Relaxed structures from a DFT study of interstitial C at the (101) twin boundary in C54 TiSi2

They can include metastable forms and reference structures, such as a clean host or a free molecule. Learned potentials proposed many of the starting structures, and made any amorphous part.

A periodic cell (CSi112Ti56), relaxed in r2SCAN with the first 20 atoms held:
169
Lattice="8.228 4.885 0 -8.228 4.885 0 0 0 28.9399" pbc="T T T"
Si 2.457 2.661 0
Ti -3.067 2.868 0
Si -0.41 2.869 0
Si -6.571 5.103 0
Si 1.657 5.103 0
Si -3.704 5.312 0
Ti -1.047 5.31 0
Si 4.524 5.312 0
Ti 7.181 5.31 0
Si 2.457 7.546 0
Ti -3.067 7.753 0
Si -0.41 7.754 0
Ti 1.037 1.695 1.979
Ti -5.151 4.137 1.979
Ti 3.077 4.137 1.979
Ti 1.037 6.58 1.979
Ti 1.037 1.695 26.961
Ti -5.151 4.137 26.961
Ti 3.077 4.137 26.961
Ti 1.037 6.58 26.961
Si 0.291 4.135 2.034
Si -4.405 6.577 2.034
Si 3.824 6.577 2.035
Si 0.291 9.02 2.034
Si -1.761 1.705 2.063
Si -2.353 4.147 2.063
Si 5.875 4.147 2.063
Si -1.761 6.59 2.063
Si -0.307 0.54 4.12
Si -3.807 2.983 4.12
Ti -1.028 2.98 4.12
Si 1.762 2.955 4.088
Si 4.421 2.983 4.12
Si -5.876 5.397 4.089
Ti -3.086 5.423 4.121
Si -0.307 5.425 4.12
Si 2.352 5.397 4.088
Ti 5.142 5.424 4.12
Si 1.762 7.84 4.088
Ti -1.027 7.866 4.12
Si -2.361 1.819 6.189
Si 0.314 1.804 6.182
Si -4.426 4.247 6.183
Ti 1.026 4.244 6.163
Si 3.802 4.247 6.182
Si -1.755 4.26 6.187
Si 6.474 4.264 6.187
Ti -5.14 6.688 6.163
Si -2.358 6.704 6.189
Si 0.314 6.688 6.179
Ti 3.088 6.689 6.163
Ti 1.027 9.13 6.161
Si -0.313 3.081 8.248
Si 2.364 3.076 8.244
Si -6.472 5.52 8.242
Si -3.806 5.53 8.249
Si 1.756 5.516 8.242
Si 4.422 5.532 8.249
Si -0.314 7.971 8.239
Si 2.357 7.96 8.246
Ti -1.03 0.645 8.269
Ti -3.089 3.087 8.268
Ti 5.14 3.091 8.268
Ti -1.023 5.525 8.261
Si -1.756 1.94 10.345
Ti 1.037 1.915 10.325
Ti -5.146 4.358 10.324
Si -2.355 4.376 10.334
Si 0.315 4.352 10.308
Ti 3.081 4.356 10.323
Si 5.854 4.393 10.334
Si -4.417 6.8 10.323
Si -1.773 6.812 10.311
Ti 1.037 6.796 10.316
Si 3.813 6.794 10.315
Si 0.319 9.235 10.29
Si -0.277 0.775 12.366
Si -3.836 3.205 12.398
Si 1.758 3.198 12.395
Si 4.408 3.202 12.42
Si -5.87 5.646 12.389
Ti -3.066 5.633 12.421
Si -0.282 5.617 12.369
Si 2.37 5.638 12.389
Ti -1.048 8.085 12.405
Si 1.783 8.082 12.372
Ti -1.053 3.199 12.467
Ti 5.171 5.648 12.477
Si 0.378 2.029 14.47
Ti 3.059 2.032 14.47
Si -2.53 2.345 14.47
Ti -7.214 4.456 14.47
Si -4.498 4.483 14.47
Ti 1.04 4.478 14.469
Si 3.742 4.472 14.47
Si -1.622 4.689 14.47
Si 6.688 4.928 14.47
Si 0.474 6.856 14.47
Ti 3.065 6.92 14.47
Si -2.503 6.989 14.47
C -0.96 8.06 14.47
Si -3.835 3.205 16.541
Ti -1.053 3.199 16.473
Si 1.756 3.199 16.544
Si 4.409 3.202 16.519
Ti -3.066 5.633 16.518
Si 2.37 5.638 16.55
Ti 5.171 5.648 16.463
Ti -1.048 8.085 16.535
Si -0.278 0.775 16.573
Si -5.869 5.647 16.55
Si -0.283 5.616 16.57
Si 1.781 8.082 16.568
Si -1.757 1.94 18.594
Ti 1.036 1.916 18.615
Ti -5.146 4.358 18.615
Si -2.355 4.375 18.605
Si 0.314 4.353 18.631
Ti 3.08 4.357 18.616
Si 5.853 4.392 18.605
Si -4.417 6.801 18.616
Si -1.774 6.812 18.627
Ti 1.037 6.797 18.624
Si 3.812 6.795 18.625
Si 0.318 9.236 18.649
Ti -1.031 0.646 20.671
Ti -3.089 3.087 20.672
Si -0.313 3.082 20.692
Si 2.364 3.077 20.696
Ti 5.14 3.091 20.671
Si -6.473 5.522 20.697
Si -3.806 5.53 20.691
Ti -1.023 5.525 20.678
Si 1.755 5.517 20.698
Si 4.422 5.532 20.691
Si -0.315 7.971 20.7
Si 2.358 7.961 20.694
Si -2.362 1.819 22.751
Si 0.313 1.804 22.757
Si -4.427 4.248 22.757
Ti 1.026 4.245 22.776
Si 3.802 4.248 22.758
Si -1.754 4.261 22.752
Si 6.474 4.264 22.752
Ti -5.14 6.689 22.777
Si -2.359 6.704 22.751
Si 0.314 6.689 22.761
Ti 3.088 6.689 22.777
Ti 1.027 9.131 22.778
Si -0.307 0.54 24.82
Si -3.807 2.983 24.82
Ti -1.029 2.98 24.82
Si 4.421 2.983 24.82
Ti -3.086 5.423 24.819
Si -0.308 5.425 24.82
Ti 5.142 5.423 24.82
Ti -1.028 7.866 24.82
Si 1.762 2.956 24.852
Si -5.876 5.398 24.852
Si 2.352 5.398 24.852
Si 1.762 7.84 24.853
Si -1.759 1.705 26.877
Si -2.354 4.148 26.876
Si 0.291 4.135 26.906
Si 5.873 4.147 26.876
Si -4.405 6.577 26.906
Si -1.76 6.59 26.876
Si 3.823 6.577 26.905
Si 0.291 9.02 26.906

A periodic cell (CSi112Ti56), relaxed in r2SCAN with the first 20 atoms held:
169
Lattice="8.228 4.885 0 -8.228 4.885 0 0 0 28.9399" pbc="T T T"
Si 2.457 2.661 0
Ti -3.067 2.868 0
Si -0.41 2.869 0
Si -6.571 5.103 0
Si 1.657 5.103 0
Si -3.704 5.312 0
Ti -1.047 5.31 0
Si 4.524 5.312 0
Ti 7.181 5.31 0
Si 2.457 7.546 0
Ti -3.067 7.753 0
Si -0.41 7.754 0
Ti 1.037 1.695 1.979
Ti -5.151 4.137 1.979
Ti 3.077 4.137 1.979
Ti 1.037 6.58 1.979
Ti 1.037 1.695 26.961
Ti -5.151 4.137 26.961
Ti 3.077 4.137 26.961
Ti 1.037 6.58 26.961
Si 0.292 4.133 2.032
Si -4.405 6.576 2.033
Si 3.822 6.576 2.033
Si 0.294 9.018 2.032
Si -1.762 1.701 2.061
Si -2.352 4.144 2.062
Si 5.876 4.144 2.062
Si -1.761 6.587 2.061
Si -0.309 0.529 4.114
Si 1.768 2.95 4.083
Si -3.804 2.975 4.117
Ti -1.023 2.97 4.115
Si 4.425 2.976 4.117
Si -5.873 5.391 4.088
Ti -3.087 5.417 4.117
Si -0.308 5.416 4.116
Si 2.352 5.392 4.087
Ti 5.143 5.415 4.119
Si 1.766 7.834 4.086
Ti -1.024 7.856 4.117
Si -2.356 1.806 6.186
Si 0.331 1.785 6.162
Si -4.423 4.237 6.182
Si -1.759 4.249 6.172
Ti 1.032 4.229 6.153
Si 3.808 4.237 6.178
Si 6.478 4.248 6.184
Ti -5.132 6.677 6.162
Si -2.356 6.693 6.184
Si 0.32 6.675 6.175
Ti 3.096 6.678 6.161
Ti 1.031 9.116 6.16
Si -0.342 3.042 8.186
Si 2.375 3.059 8.246
Si -6.471 5.501 8.242
Ti -1.023 5.501 8.244
Si 1.781 5.508 8.219
Si -0.305 7.949 8.24
Si 2.372 7.954 8.242
Ti -1.02 0.616 8.263
Ti -3.086 3.072 8.264
Ti 5.143 3.073 8.268
Si -3.802 5.514 8.254
Si 4.431 5.516 8.254
Si 0.379 4.279 10.139
Si -1.743 1.91 10.334
Ti 1.044 1.879 10.318
Ti -5.137 4.342 10.328
Ti 3.095 4.339 10.329
Si -2.335 4.355 10.345
Si 5.871 4.362 10.344
Si -4.407 6.779 10.336
Si -1.751 6.788 10.299
Ti 1.041 6.775 10.306
Si 3.818 6.786 10.329
Si 0.307 9.215 10.31
Si -0.211 5.495 12.088
Si -0.278 0.708 12.425
Si -3.832 3.191 12.426
Si 1.745 3.183 12.4
Si 4.405 3.191 12.433
Si -5.849 5.629 12.403
Si 2.34 5.643 12.394
Ti -1.045 8.02 12.41
Si 1.743 8.085 12.403
Ti -1.054 3.112 12.45
Ti -3.013 5.639 12.46
Ti 5.165 5.62 12.464
C -0.951 6.207 13.631
Ti 0.95 4.546 14.445
Ti 3.088 2.031 14.476
Si -2.427 2.137 14.481
Si 0.381 2.051 14.46
Ti -7.161 4.51 14.492
Si -4.489 4.481 14.48
Si 3.68 4.485 14.469
Si -1.751 4.635 14.501
Si 6.635 4.601 14.487
Ti 3.034 6.929 14.471
Si -2.409 7.183 14.581
Si 0.377 7.037 14.722
Si -0.299 0.789 16.525
Si -3.822 3.207 16.524
Ti -1.05 3.233 16.461
Si 1.721 3.239 16.529
Ti 5.142 5.641 16.489
Ti -3.109 5.665 16.518
Si 4.35 3.223 16.571
Si -5.879 5.684 16.567
Si 2.34 5.67 16.56
Ti -1.064 8.131 16.601
Si 1.788 8.147 16.605
Si -0.34 5.684 16.653
Ti 1.021 1.947 18.618
Si -1.763 1.965 18.588
Ti -5.143 4.384 18.626
Si -2.371 4.398 18.608
Si 0.316 4.381 18.646
Ti 3.069 4.381 18.621
Si 5.863 4.408 18.621
Si -4.433 6.825 18.64
Si -1.776 6.834 18.646
Ti 1.026 6.825 18.643
Si 3.805 6.815 18.625
Si 0.292 9.272 18.645
Ti -1.038 0.672 20.678
Ti -3.094 3.106 20.676
Si -0.325 3.104 20.695
Si 2.352 3.096 20.7
Ti 5.126 3.11 20.69
Si -6.485 5.54 20.699
Si -3.81 5.546 20.7
Ti -1.033 5.545 20.69
Si 1.748 5.54 20.708
Si 4.413 5.552 20.695
Si -0.318 7.995 20.702
Si 2.354 7.984 20.701
Si -2.366 1.834 22.755
Si 0.306 1.819 22.761
Si -4.431 4.262 22.763
Si -1.761 4.274 22.76
Ti 1.02 4.259 22.782
Si 3.796 4.263 22.764
Si 6.469 4.277 22.756
Ti -5.146 6.704 22.78
Si -2.365 6.718 22.76
Si 0.307 6.705 22.764
Ti 3.083 6.704 22.783
Ti 1.023 9.146 22.783
Si -0.308 0.549 24.823
Si -3.811 2.991 24.824
Ti -1.031 2.989 24.823
Si 4.416 2.991 24.824
Ti -3.089 5.431 24.824
Si -0.309 5.435 24.824
Ti 5.139 5.432 24.823
Ti -1.032 7.875 24.823
Si 1.759 2.964 24.855
Si -5.879 5.407 24.855
Si 2.348 5.407 24.856
Si 1.759 7.849 24.855
Si -1.76 1.708 26.878
Si 0.29 4.137 26.907
Si -2.355 4.151 26.878
Si 5.872 4.151 26.878
Si -4.405 6.579 26.908
Si -1.761 6.593 26.878
Si 3.823 6.579 26.908
Si 0.29 9.022 26.907

A periodic cell (CSi112Ti56), relaxed in r2SCAN with the first 20 atoms held:
169
Lattice="8.228 4.885 0 -8.228 4.885 0 0 0 28.9399" pbc="T T T"
Si 2.457 2.661 0
Ti -3.067 2.868 0
Si -0.41 2.869 0
Si -6.571 5.103 0
Si 1.657 5.103 0
Si -3.704 5.312 0
Ti -1.047 5.31 0
Si 4.524 5.312 0
Ti 7.181 5.31 0
Si 2.457 7.546 0
Ti -3.067 7.753 0
Si -0.41 7.754 0
Ti 1.037 1.695 1.979
Ti -5.151 4.137 1.979
Ti 3.077 4.137 1.979
Ti 1.037 6.58 1.979
Ti 1.037 1.695 26.961
Ti -5.151 4.137 26.961
Ti 3.077 4.137 26.961
Ti 1.037 6.58 26.961
Si 0.294 4.133 2.032
Si -4.406 6.576 2.033
Si 3.822 6.576 2.033
Si 0.292 9.018 2.032
Si -1.761 1.702 2.061
Si -2.352 4.143 2.062
Si 5.876 4.144 2.062
Si -1.762 6.586 2.061
Si -0.308 0.531 4.116
Si 1.766 2.949 4.086
Si -3.803 2.976 4.117
Ti -1.024 2.971 4.117
Si 4.423 2.975 4.117
Si -5.876 5.392 4.087
Ti -3.085 5.415 4.119
Si -0.309 5.414 4.114
Si 2.354 5.391 4.088
Ti 5.141 5.417 4.117
Si 1.768 7.835 4.083
Ti -1.024 7.855 4.115
Si -2.356 1.808 6.184
Si 0.32 1.79 6.175
Si -4.42 4.237 6.178
Si -1.75 4.248 6.184
Ti 1.03 4.231 6.16
Si 3.805 4.237 6.182
Si 6.469 4.249 6.172
Ti -5.132 6.678 6.161
Si -2.356 6.691 6.186
Si 0.331 6.67 6.162
Ti 3.096 6.677 6.162
Ti 1.031 9.114 6.152
Ti -1.023 0.616 8.244
Si -0.305 3.063 8.24
Si 2.372 3.069 8.241
Si -6.447 5.508 8.219
Si 1.757 5.501 8.242
Si -0.342 7.927 8.186
Si 2.374 7.944 8.246
Ti -3.085 3.073 8.268
Ti 5.142 3.072 8.264
Si -3.797 5.516 8.254
Ti -1.02 5.501 8.263
Si 4.426 5.514 8.254
Si 0.379 9.164 10.139
Si -1.751 1.903 10.299
Ti 1.04 1.89 10.306
Ti -5.133 4.339 10.329
Si 0.307 4.33 10.31
Ti 3.091 4.342 10.327
Si -2.358 4.362 10.344
Si 5.893 4.355 10.345
Si -4.41 6.786 10.329
Si -1.743 6.795 10.333
Ti 1.044 6.763 10.318
Si 3.82 6.779 10.335
Si -0.211 0.61 12.088
Ti -1.046 3.134 12.409
Si -3.823 3.191 12.433
Si 1.743 3.2 12.403
Si 4.395 3.191 12.426
Si -5.888 5.642 12.394
Si -0.279 5.593 12.425
Si 2.378 5.629 12.403
Si 1.745 8.067 12.4
Ti -3.063 5.619 12.464
Ti 5.215 5.638 12.459
Ti -1.054 7.997 12.451
C -0.953 1.321 13.63
Ti -7.278 4.545 14.446
Ti 3.033 2.043 14.471
Si -4.548 4.485 14.469
Ti 1.066 4.509 14.492
Si 3.739 4.48 14.48
Si -1.594 4.6 14.487
Si 6.476 4.634 14.501
Si 0.381 6.935 14.46
Ti 3.088 6.915 14.476
Si -2.428 7.021 14.481
Si -2.411 2.298 14.582
Si 0.376 2.151 14.721
Si 4.406 3.207 16.524
Ti -3.086 5.641 16.489
Si -0.299 5.673 16.525
Ti 5.119 5.664 16.518
Ti -1.05 8.118 16.461
Si 1.721 8.123 16.529
Si -3.878 3.223 16.571
Ti -1.064 3.246 16.601
Si 1.787 3.261 16.604
Si -5.888 5.67 16.56
Si 2.349 5.683 16.567
Si -0.34 0.798 16.653
Si -1.777 1.948 18.646
Ti 1.026 1.939 18.643
Ti -5.159 4.38 18.621
Si -2.365 4.407 18.621
Si 0.292 4.387 18.645
Ti 3.084 4.384 18.626
Si 5.856 4.398 18.608
Si -4.423 6.815 18.625
Si -1.763 6.85 18.588
Ti 1.021 6.831 18.618
Si 3.795 6.824 18.64
Si 0.316 9.265 18.646
Ti -1.033 0.66 20.69
Ti -3.102 3.109 20.69
Si -0.319 3.11 20.702
Si 2.354 3.098 20.701
Ti 5.134 3.106 20.676
Si -6.48 5.54 20.708
Si 1.742 5.54 20.699
Si 4.418 5.546 20.7
Si -3.815 5.551 20.695
Ti -1.038 5.557 20.678
Si -0.325 7.988 20.696
Si 2.352 7.98 20.7
Si -2.365 1.833 22.76
Si 0.307 1.82 22.764
Si -4.432 4.263 22.764
Si -1.759 4.276 22.756
Ti 1.023 4.26 22.783
Si 3.797 4.262 22.763
Si 6.467 4.274 22.76
Ti -5.145 6.704 22.783
Si -2.366 6.718 22.755
Si 0.306 6.704 22.761
Ti 3.082 6.704 22.78
Ti 1.02 9.144 22.782
Si -0.309 0.549 24.824
Si -3.812 2.991 24.824
Ti -1.032 2.99 24.823
Si 4.417 2.991 24.824
Ti -3.089 5.431 24.823
Si -0.309 5.434 24.823
Ti 5.139 5.431 24.824
Ti -1.031 7.874 24.823
Si 1.759 2.964 24.855
Si -5.88 5.407 24.856
Si 2.349 5.407 24.855
Si 1.76 7.849 24.855
Si -1.761 1.708 26.878
Si 0.29 4.137 26.907
Si -2.356 4.151 26.878
Si 5.873 4.151 26.878
Si -4.405 6.579 26.908
Si -1.76 6.593 26.878
Si 3.823 6.579 26.908
Si 0.29 9.022 26.907

A periodic cell (CSi112Ti56), relaxed in r2SCAN with the first 20 atoms held:
169
Lattice="8.228 4.885 0 -8.228 4.885 0 0 0 28.9399" pbc="T T T"
Si 2.457 2.661 0
Ti -3.067 2.868 0
Si -0.41 2.869 0
Si -6.571 5.103 0
Si 1.657 5.103 0
Si -3.704 5.312 0
Ti -1.047 5.31 0
Si 4.524 5.312 0
Ti 7.181 5.31 0
Si 2.457 7.546 0
Ti -3.067 7.753 0
Si -0.41 7.754 0
Ti 1.037 1.695 1.979
Ti -5.151 4.137 1.979
Ti 3.077 4.137 1.979
Ti 1.037 6.58 1.979
Ti 1.037 1.695 26.961
Ti -5.151 4.137 26.961
Ti 3.077 4.137 26.961
Ti 1.037 6.58 26.961
Si 0.292 4.133 2.037
Si -4.404 6.575 2.037
Si 3.823 6.575 2.038
Si 0.294 9.017 2.034
Si -1.762 1.702 2.064
Si -2.353 4.144 2.066
Si 5.874 4.144 2.066
Si -1.76 6.587 2.067
Si -0.311 0.526 4.114
Si 1.765 2.944 4.092
Si -3.807 2.973 4.128
Ti -1.029 2.969 4.126
Si 4.422 2.973 4.125
Si -5.874 5.385 4.094
Ti -3.084 5.414 4.131
Si -0.305 5.412 4.127
Si 2.355 5.386 4.095
Ti 5.142 5.413 4.128
Si 1.763 7.826 4.092
Ti -1.026 7.854 4.13
Si -2.365 1.809 6.202
Si 0.33 1.773 6.16
Si -4.423 4.228 6.196
Ti 1.031 4.224 6.176
Si 3.806 4.231 6.195
Si 6.475 4.249 6.2
Si -1.751 4.252 6.2
Ti -5.13 6.671 6.168
Si -2.359 6.693 6.203
Si 0.314 6.663 6.195
Ti 3.088 6.671 6.177
Ti 1.025 9.097 6.167
Si -0.324 3.027 8.166
Si -6.469 5.475 8.228
Ti -1.031 0.613 8.283
Si 2.355 3.044 8.257
Ti -3.077 3.08 8.294
Ti 5.147 3.076 8.283
Si -3.798 5.523 8.262
Ti -1.016 5.507 8.307
Si 1.761 5.498 8.262
Si 4.413 5.512 8.27
Si -0.309 7.944 8.265
Si 2.365 7.93 8.265
Si 0.285 4.22 10.222
Ti 1.034 1.822 10.284
Ti -5.145 4.348 10.328
Si -4.413 6.798 10.319
Si 3.832 6.808 10.319
Si 0.297 9.187 10.333
Si -1.755 1.921 10.359
Si -2.312 4.391 10.371
Ti 3.016 4.36 10.366
Si 5.847 4.381 10.364
Ti 1.036 6.741 10.386
Si -1.769 6.837 10.373
C 1.011 4.859 11.986
Si -0.263 0.783 12.417
Si 1.759 3.043 12.354
Si -3.796 3.227 12.44
Ti -0.99 3.239 12.435
Si 4.339 3.239 12.425
Si -5.841 5.571 12.408
Si 2.568 5.898 12.411
Si 1.684 8.13 12.433
Ti -3.091 5.672 12.46
Ti 5.171 5.657 12.473
Ti -1.066 8.151 12.49
Si -0.499 5.805 12.664
Ti 3.045 2.076 14.449
Ti 1.035 4.533 14.411
Si 0.37 2.084 14.47
Si -2.418 2.243 14.46
Ti -7.182 4.545 14.489
Si -4.502 4.52 14.49
Si 3.717 4.519 14.481
Si -1.709 4.65 14.505
Si 6.564 4.707 14.486
Si 0.434 6.997 14.539
Ti 3.08 6.978 14.51
Si -2.48 7.144 14.47
Si -0.288 0.795 16.529
Si -3.826 3.243 16.541
Ti -1.046 3.232 16.484
Si 1.749 3.243 16.525
Si 4.388 3.238 16.521
Si -5.87 5.691 16.547
Ti -3.073 5.684 16.473
Si -0.292 5.672 16.531
Si 2.342 5.679 16.547
Ti 5.146 5.682 16.467
Ti -1.042 8.119 16.461
Si 1.769 8.14 16.565
Si -1.765 1.972 18.584
Ti 1.028 1.954 18.603
Ti -5.148 4.394 18.612
Si -2.36 4.415 18.585
Si 0.302 4.388 18.612
Ti 3.076 4.39 18.605
Si 5.868 4.415 18.576
Si -4.42 6.833 18.61
Ti 1.027 6.832 18.608
Si 3.802 6.83 18.614
Si -1.762 6.856 18.578
Si 0.299 9.275 18.613
Ti -1.033 0.674 20.657
Ti -3.089 3.117 20.66
Si -0.312 3.115 20.678
Si 2.36 3.102 20.683
Ti 5.142 3.118 20.656
Si -6.481 5.544 20.681
Si 1.749 5.544 20.684
Si -3.809 5.559 20.678
Ti -1.032 5.561 20.657
Si 4.42 5.558 20.677
Si -0.311 8.001 20.678
Si 2.36 7.986 20.684
Si -2.364 1.84 22.74
Si 0.307 1.824 22.747
Si -4.425 4.266 22.748
Si -1.754 4.282 22.74
Si 3.803 4.266 22.747
Si 6.474 4.282 22.74
Si -2.365 6.725 22.739
Si 0.307 6.709 22.747
Ti 1.027 4.264 22.769
Ti -5.146 6.707 22.768
Ti 3.083 6.707 22.769
Ti 1.027 9.15 22.769
Si -0.305 0.553 24.814
Si -3.811 2.995 24.814
Ti -1.032 2.993 24.812
Si 1.759 2.965 24.848
Si 4.416 2.995 24.814
Si -5.875 5.408 24.848
Ti -3.084 5.435 24.813
Si -0.305 5.438 24.814
Si 2.353 5.408 24.848
Ti 5.144 5.435 24.812
Ti -1.032 7.878 24.812
Si 1.759 7.85 24.848
Si -1.758 1.71 26.873
Si 0.288 4.137 26.903
Si -2.356 4.153 26.873
Si 5.872 4.153 26.873
Si -4.403 6.579 26.903
Si -1.758 6.595 26.873
Si 3.825 6.58 26.903
Si 0.288 9.022 26.903

A periodic cell (CSi112Ti56), relaxed in r2SCAN with the first 20 atoms held:
169
Lattice="8.228 4.885 0 -8.228 4.885 0 0 0 28.9399" pbc="T T T"
Si 2.457 2.661 0
Ti -3.067 2.868 0
Si -0.41 2.869 0
Si -6.571 5.103 0
Si 1.657 5.103 0
Si -3.704 5.312 0
Ti -1.047 5.31 0
Si 4.524 5.312 0
Ti 7.181 5.31 0
Si 2.457 7.546 0
Ti -3.067 7.753 0
Si -0.41 7.754 0
Ti 1.037 1.695 1.979
Ti -5.151 4.137 1.979
Ti 3.077 4.137 1.979
Ti 1.037 6.58 1.979
Ti 1.037 1.695 26.961
Ti -5.151 4.137 26.961
Ti 3.077 4.137 26.961
Ti 1.037 6.58 26.961
Si 0.291 4.132 2.036
Si -4.404 6.574 2.036
Si 3.823 6.575 2.036
Si 0.292 9.017 2.035
Si -1.762 1.701 2.066
Si -2.354 4.144 2.067
Si 5.875 4.142 2.066
Si -1.761 6.586 2.067
Si -0.312 0.525 4.118
Si 1.762 2.947 4.091
Si -3.808 2.973 4.123
Ti -1.028 2.97 4.129
Si 4.423 2.97 4.125
Si -5.876 5.389 4.093
Ti -3.083 5.414 4.132
Si -0.304 5.412 4.127
Si 2.352 5.389 4.095
Ti 5.141 5.41 4.125
Ti -1.029 7.849 4.133
Si 1.762 7.831 4.094
Si -2.351 1.799 6.184
Si 0.319 1.78 6.17
Si -4.428 4.233 6.183
Ti 1.03 4.226 6.17
Si 3.806 4.234 6.185
Si 6.466 4.242 6.195
Si -1.753 4.256 6.207
Ti -5.142 6.675 6.171
Si -2.362 6.69 6.211
Si 0.308 6.667 6.197
Ti 3.084 6.675 6.177
Ti 1.023 9.108 6.173
Si -0.351 3.031 8.21
Ti -3.101 3.052 8.245
Si -6.476 5.503 8.245
Si 1.764 5.52 8.237
Si 2.379 3.062 8.252
Ti 5.156 3.068 8.311
Si -3.819 5.51 8.258
Ti -1.035 5.501 8.345
Si 4.415 5.511 8.263
Ti 7.2 5.488 8.271
Si -0.304 7.947 8.269
Si 2.343 7.949 8.265
Si 0.489 4.228 10.122
Si -1.698 1.913 10.329
Ti 1.043 1.871 10.326
Si -2.548 4.16 10.34
Ti 3.093 4.349 10.343
Ti -5.16 4.367 10.333
Si -4.361 6.782 10.341
Si 3.77 6.796 10.333
Si 5.829 4.476 10.364
Ti 0.962 6.768 10.356
Si -1.771 7.008 10.427
Si 0.276 9.229 10.35
C -1.012 5.193 10.835
Si -0.279 0.831 12.429
Si -3.863 3.216 12.433
Si 1.765 3.197 12.39
Ti -1.053 3.272 12.397
Si 2.309 5.642 12.394
Si -5.857 5.653 12.402
Ti -3.013 5.656 12.423
Si 1.743 8.106 12.404
Si 4.393 3.224 12.455
Ti 5.151 5.682 12.487
Si -0.251 5.804 12.581
Ti -1.061 8.195 12.579
Si 0.376 2.081 14.474
Ti 3.053 2.066 14.471
Si -2.454 2.282 14.46
Ti -7.171 4.535 14.476
Si -4.491 4.52 14.47
Ti 1.026 4.515 14.452
Si 3.695 4.507 14.479
Si -1.682 4.678 14.473
Si 6.566 4.763 14.504
Ti 3.066 6.954 14.459
Si -2.481 7.127 14.477
Si 0.436 6.989 14.587
Si -0.286 0.801 16.528
Si -3.826 3.241 16.519
Ti -1.047 3.24 16.477
Si 1.754 3.239 16.54
Si 4.4 3.237 16.51
Si -5.872 5.683 16.544
Ti -3.074 5.677 16.474
Si -0.304 5.675 16.545
Si 2.353 5.681 16.541
Ti 5.148 5.686 16.465
Ti -1.043 8.126 16.455
Si 1.77 8.127 16.552
Ti 1.032 1.949 18.606
Si -1.762 1.971 18.58
Ti -5.145 4.392 18.608
Si -2.357 4.415 18.582
Si 0.308 4.388 18.615
Ti 3.08 4.391 18.604
Si 5.87 4.415 18.574
Si -4.415 6.832 18.608
Ti 1.035 6.832 18.61
Si 3.81 6.829 18.608
Si -1.758 6.859 18.576
Si 0.302 9.271 18.609
Ti -1.031 0.673 20.654
Ti -3.087 3.117 20.657
Si -0.311 3.114 20.678
Si 2.364 3.101 20.682
Ti 5.144 3.117 20.654
Si -6.478 5.543 20.682
Si 1.751 5.543 20.685
Si -3.807 5.558 20.676
Ti -1.029 5.559 20.656
Si 4.421 5.557 20.675
Si -0.309 8 20.676
Si 2.362 7.984 20.682
Si -2.363 1.839 22.739
Si 0.309 1.823 22.747
Si -4.423 4.266 22.747
Si -1.752 4.282 22.739
Si 3.805 4.266 22.746
Si 6.477 4.282 22.739
Si -2.363 6.725 22.738
Si 0.309 6.708 22.746
Ti 1.029 4.263 22.769
Ti -5.144 6.707 22.768
Ti 3.085 6.707 22.768
Ti 1.029 9.149 22.768
Si -0.304 0.552 24.814
Si -3.811 2.994 24.814
Ti -1.031 2.992 24.812
Si 1.76 2.965 24.848
Si 4.418 2.995 24.814
Si -5.874 5.407 24.848
Ti -3.083 5.435 24.811
Si -0.304 5.437 24.813
Si 2.354 5.407 24.848
Ti 5.145 5.434 24.812
Si 1.759 7.85 24.848
Ti -1.031 7.877 24.812
Si -1.758 1.71 26.873
Si 0.289 4.137 26.902
Si -2.356 4.152 26.873
Si 5.872 4.152 26.873
Si -4.403 6.579 26.902
Si -1.758 6.595 26.873
Si 3.825 6.58 26.903
Si 0.288 9.022 26.902
